Relaxed structures: Pnma GeSe(001) on F-43m ScPdSb(110)

2 cells of GeSe(001) on 3 of ScPdSb(110), with [010] along [1-1-2]; the film is strained by +2.4% and +0.5% in the plane and −2.2% along its normal. The learned potential PET-MAD placed the film on the substrate, for up to three pairs of terminations. DFT then relaxed up to 6 Å on each side of the interface, with the rest of the substrate held and the rest of the film rigid, and the same atoms of each slab alone.

The interface (40 Ge, 30 Pd, 30 Sb, 30 Sc and 40 Se atoms), relaxed in r2SCAN+rVV10:
170
Lattice="4.4745 6.3279 0 -8.949 6.3279 0 0 0 60.48" pbc="T T F"
Sb -6.704 6.231 7.935
Sb -2.229 6.231 7.935
Sb 2.246 6.231 7.935
Pd 0.005 1.503 8.2
Sc -2.232 3.106 8.22
Pd -4.469 7.831 8.2
Pd 0.005 7.831 8.2
Sc -6.707 9.434 8.22
Sc -2.232 9.434 8.22
Sb -4.473 3.171 10.321
Sb 0.001 3.171 10.321
Sc -4.471 6.318 10.294
Sc 0.003 6.318 10.294
Sb -4.473 9.499 10.321
Sc -4.471 12.646 10.294
Pd -2.237 4.744 10.357
Pd 2.237 4.744 10.357
Pd -2.237 11.072 10.357
Pd 0 1.582 12.562
Sc -2.237 3.164 12.562
Sc 2.237 3.164 12.562
Sb -6.712 6.328 12.562
Sb -2.237 6.328 12.562
Sb 2.237 6.328 12.562
Pd -4.474 7.91 12.562
Pd 0 7.91 12.562
Sc -2.237 9.492 12.562
Sc 0 0 14.799
Sb -4.475 3.164 14.799
Sb 0 3.164 14.799
Pd -6.712 4.746 14.799
Pd -2.237 4.746 14.799
Pd 2.237 4.746 14.799
Sc -4.474 6.328 14.799
Sc 0 6.328 14.799
Sb -4.474 9.492 14.799
Pd 0 1.582 17.037
Sc -2.237 3.164 17.037
Sc 2.237 3.164 17.037
Sb -6.712 6.328 17.037
Sb -2.237 6.328 17.037
Sb 2.237 6.328 17.037
Pd -4.474 7.91 17.037
Pd 0 7.91 17.037
Sc -2.237 9.492 17.037
Sc 0 0 19.274
Sb -4.475 3.164 19.274
Sb 0 3.164 19.274
Pd -6.712 4.746 19.274
Pd -2.237 4.746 19.274
Pd 2.237 4.746 19.274
Sc -4.474 6.328 19.274
Sc 0 6.328 19.274
Sb -4.474 9.492 19.274
Pd 0 1.582 21.511
Sc -2.237 3.164 21.511
Sc 2.237 3.164 21.511
Sb -6.712 6.328 21.511
Sb -2.237 6.328 21.511
Sb 2.237 6.328 21.511
Pd -4.474 7.91 21.511
Pd 0 7.91 21.511
Sc -2.237 9.492 21.511
Sb 0.018 3.149 23.746
Sb -4.484 3.172 23.722
Pd -2.229 4.741 23.705
Sc -4.478 6.333 23.739
Sc 0.009 6.315 23.725
Sb -4.483 9.494 23.743
Sc -4.477 12.64 23.747
Pd 2.239 4.744 23.767
Pd -6.716 4.765 23.759
Sc -2.216 3.128 25.88
Sb -2.249 6.386 25.881
Pd 0.017 7.877 25.919
Pd -0.005 1.525 25.958
Sb 2.235 6.283 26.037
Sb -6.696 6.379 26.014
Pd -4.482 7.921 25.969
Sc -2.281 9.509 25.987
Sc -6.692 9.504 26.066
Sb -4.462 3.379 27.942
Pd -2.194 4.826 27.974
Sb -0.035 3.142 28.145
Pd -6.763 4.782 28.102
Sc -0.003 6.266 28.137
Sc -4.532 12.553 28.21
Sc -4.433 6.451 28.314
Sb -4.47 9.432 28.334
Pd 2.191 4.759 28.398
Ge 0.025 8.168 30.088
Ge -2.223 4.986 30.306
Ge -0.366 1.574 30.468
Ge 1.77 4.887 30.864
Se -4.186 6.159 31.213
Se -2.477 2.676 31.304
Se -1.78 9.275 31.304
Se -0.467 5.749 31.788
Se 1.193 2.663 32.007
Se 3.008 5.823 32.774
Ge -4.802 4.249 32.974
Ge -2.571 7.468 32.981
Ge -0.796 3.802 33.603
Se -6.779 5.575 33.611
Se -4.556 8.801 33.607
Ge 1.156 7.147 33.884
Ge -5.637 7.161 35.313
Ge -3.425 10.332 35.332
Se 0.213 5.287 35.429
Se -2.014 2.141 35.591
Se -3.583 5.658 35.687
Se -1.346 8.822 35.687
Ge -0.033 0.781 36.16
Ge 2.204 3.945 36.16
Ge -4.509 3.945 37.382
Ge -2.272 7.109 37.382
Se 0.89 2.497 37.854
Se -6.552 5.372 37.929
Se 3.128 5.661 37.854
Se -4.314 8.536 37.929
Ge -1.156 3.919 38.393
Ge 1.081 7.083 38.393
Ge -5.631 7.087 39.62
Ge -3.394 10.251 39.62
Se -2.076 2.208 40.086
Se 0.162 5.372 40.086
Se -3.583 5.658 40.157
Se -1.346 8.822 40.157
Ge -0.033 0.781 40.63
Ge 2.204 3.945 40.63
Ge -4.509 3.945 41.852
Ge -2.272 7.109 41.852
Se 0.89 2.497 42.323
Se 3.128 5.661 42.323
Se -6.552 5.372 42.399
Se -4.314 8.536 42.399
Ge -1.156 3.919 42.862
Ge 1.081 7.083 42.862
Ge -5.631 7.087 44.09
Ge -3.394 10.251 44.09
Se -2.076 2.208 44.556
Se 0.162 5.372 44.556
Se -3.583 5.658 44.626
Se -1.346 8.822 44.626
Ge -0.033 0.781 45.099
Ge 2.204 3.945 45.099
Ge -4.509 3.945 46.322
Ge -2.272 7.109 46.322
Se 0.89 2.497 46.793
Se 3.128 5.661 46.793
Se -6.552 5.372 46.869
Se -4.314 8.536 46.869
Ge -1.14 3.924 47.409
Ge 1.098 7.088 47.409
Ge -5.686 7.133 48.533
Ge -3.449 10.297 48.533
Se -2.058 2.203 49.092
Se 0.179 5.367 49.092
Se -3.622 5.678 49.162
Se -1.384 8.842 49.162
Ge -0.03 0.77 49.677
Ge 2.207 3.934 49.677
Ge -4.53 3.95 50.817
Ge -2.292 7.114 50.817
Se -6.621 5.421 51.258
Se -4.384 8.585 51.258
Se 0.81 2.55 51.352
Se 3.047 5.714 51.352
Ge -6.332 7.59 52.603
Ge -4.094 10.754 52.603

The strained slab of Pnma GeSe(001) alone (40 Ge and 40 Se atoms), relaxed in r2SCAN+rVV10:
80
Lattice="4.4745 6.3279 0 -8.949 6.3279 0 0 0 35.84" pbc="T T F"
Ge -1.759 4.436 6.59
Ge 0.478 7.599 6.589
Se -3.576 5.716 7.815
Se -1.337 8.881 7.815
Se -2.086 2.293 7.971
Se 0.154 5.456 7.971
Ge 0.009 0.813 8.357
Ge 2.25 3.975 8.353
Ge -4.424 3.944 9.511
Ge -2.185 7.107 9.509
Se 0.939 2.531 10.029
Se -6.46 5.382 10.031
Se 3.173 5.692 10.03
Se -4.22 8.545 10.031
Ge -1.142 3.998 10.625
Ge 1.095 7.164 10.625
Ge -5.54 7.105 11.731
Ge -3.303 10.269 11.731
Se -2.001 2.235 12.298
Se 0.236 5.398 12.296
Se -3.513 5.674 12.36
Se -1.275 8.838 12.36
Ge 0.038 0.797 12.833
Ge 2.275 3.961 12.833
Ge -4.439 3.96 14.055
Ge -2.201 7.124 14.055
Se 0.961 2.513 14.527
Se 3.199 5.677 14.527
Se -6.481 5.388 14.602
Se -4.244 8.552 14.602
Ge -1.085 3.935 15.066
Ge 1.152 7.098 15.066
Ge -5.56 7.102 16.293
Ge -3.323 10.266 16.293
Se -2.005 2.224 16.759
Se 0.232 5.388 16.759
Se -3.513 5.674 16.83
Se -1.275 8.838 16.83
Ge 0.038 0.797 17.303
Ge 2.275 3.961 17.303
Ge -4.439 3.96 18.525
Ge -2.201 7.124 18.525
Se 0.961 2.513 18.996
Se 3.199 5.677 18.996
Se -6.481 5.388 19.072
Se -4.244 8.552 19.072
Ge -1.085 3.935 19.535
Ge 1.152 7.098 19.535
Ge -5.56 7.102 20.763
Ge -3.323 10.266 20.763
Se -2.005 2.224 21.229
Se 0.232 5.388 21.229
Se -3.513 5.674 21.3
Se -1.275 8.838 21.3
Ge 0.038 0.797 21.773
Ge 2.275 3.961 21.773
Ge -4.439 3.96 22.995
Ge -2.201 7.124 22.995
Se 0.961 2.513 23.466
Se -6.481 5.388 23.542
Se 3.199 5.677 23.466
Se -4.244 8.552 23.542
Ge -1.069 3.94 24.082
Ge 1.168 7.104 24.082
Ge -5.615 7.149 25.206
Ge -3.378 10.313 25.206
Se -1.987 2.219 25.765
Se 0.25 5.383 25.765
Se -3.551 5.694 25.836
Se -1.314 8.858 25.836
Ge 0.041 0.786 26.35
Ge 2.278 3.95 26.35
Ge -4.459 3.966 27.49
Ge -2.222 7.13 27.49
Se -6.551 5.437 27.931
Se -4.313 8.601 27.931
Se 0.88 2.566 28.025
Se 3.118 5.73 28.025
Ge -6.261 7.606 29.276
Ge -4.024 10.77 29.276
